Relaxed point defects in Sc3Bi2Te (C2/m)

Each is one defect in a periodic cell, named by the atoms that it adds and removes. Nearby atoms may have rearranged, and its site needn't be the most stable one. Unless it was free, the lattice is the bulk crystal's, which may come from another functional.

One Sc vacancy (Bi16Sc23Te8), relaxed in r2SCAN+rVV10:
47
Lattice="6.0637 6.3049 -6.8677 6.0637 -6.3049 -6.8677 -26.6824 0 13.7428" pbc="T T T"
Sc 9.708 0 -12.006
Bi 7.256 0 -10.329
Sc 4.869 0 -8.568
Bi 2.437 0 -6.859
Sc 3.666 -2.107 -5.15
Sc -0.028 0 -5.191
Sc 3.666 2.107 -5.15
Te -2.434 -4.203 -3.43
Te 1.213 -2.102 -3.433
Bi -2.43 0 -3.429
Te 1.213 2.102 -3.433
Te -2.434 4.203 -3.43
Sc -4.889 -4.232 -1.695
Sc -8.489 -2.133 -1.687
Sc -1.224 -2.093 -1.699
Sc -4.85 0 -1.696
Sc -8.489 2.133 -1.687
Sc -1.224 2.093 -1.699
Sc -4.889 4.232 -1.695
Bi -7.317 -4.275 -0.053
Bi -7.317 4.275 -0.053
Bi -10.926 -2.107 0.004
Bi -3.641 -2.106 0.002
Bi -7.302 0 0.006
Bi 0.004 0 -0.008
Bi -10.926 2.107 0.004
Bi -3.641 2.106 0.002
Sc -9.684 -4.225 1.672
Sc -13.336 -2.066 1.739
Sc -6.082 -2.124 1.673
Sc -9.757 0 1.736
Sc -13.336 2.066 1.739
Sc -6.082 2.124 1.673
Sc -9.684 4.225 1.672
Te -12.12 -4.208 3.433
Te -15.769 -2.1 3.438
Te -15.769 2.1 3.438
Te -12.12 4.208 3.433
Bi -12.207 0 3.499
Sc -18.172 -2.056 5.174
Sc -18.172 2.056 5.174
Bi -16.899 0 6.82
Bi -20.605 -2.116 6.873
Bi -20.605 2.116 6.873
Sc -19.383 0 8.548
Bi -21.802 0 10.311
Sc -24.232 0 12.03

One Te vacancy (Bi16Sc24Te7), relaxed in r2SCAN+rVV10:
47
Lattice="6.0637 6.3049 -6.8677 6.0637 -6.3049 -6.8677 -26.6824 0 13.7428" pbc="T T T"
Sc 9.7 -0.008 -12.014
Bi 7.283 0.012 -10.309
Sc 4.869 0 -8.573
Bi 2.438 -0.013 -6.854
Sc 3.637 -2.087 -5.157
Sc -0.013 0.009 -5.161
Sc 3.665 2.095 -5.166
Te -2.426 -4.205 -3.431
Te 1.216 -2.108 -3.44
Bi -2.426 0.001 -3.431
Te 1.213 2.1 -3.436
Te -2.426 4.204 -3.431
Sc -4.841 -4.211 -1.687
Sc -8.49 -2.087 -1.705
Sc -1.211 -2.092 -1.702
Sc -4.84 0.009 -1.702
Sc -8.517 2.095 -1.696
Sc -1.221 2.09 -1.684
Sc -4.857 4.203 -1.698
Bi -7.288 -4.201 -0.023
Bi -10.91 -2.119 -0.013
Bi -3.625 -2.091 0.016
Bi -14.556 0.012 0.026
Bi -7.291 -0.013 -0.008
Bi -10.948 2.107 0.017
Bi -3.628 2.104 0.029
Bi -7.291 4.214 -0.01
Sc -9.695 -4.215 1.69
Sc -13.331 -2.078 1.717
Sc -6.059 -2.102 1.703
Sc -9.721 0 1.711
Sc -13.34 2.097 1.727
Sc -6.075 2.094 1.693
Sc -9.705 4.212 1.707
Te -12.13 -4.205 3.441
Te -15.767 -2.093 3.44
Bi -12.136 0.012 3.447
Te -12.132 4.197 3.445
Sc -18.204 -2.078 5.164
Sc -14.553 -0.008 5.152
Sc -18.194 2.097 5.154
Bi -20.625 -2.119 6.894
Bi -16.978 0.012 6.855
Bi -20.587 2.107 6.864
Sc -19.415 -0.015 8.587
Bi -21.831 -0.014 10.308
Sc -24.248 -0.015 12.029
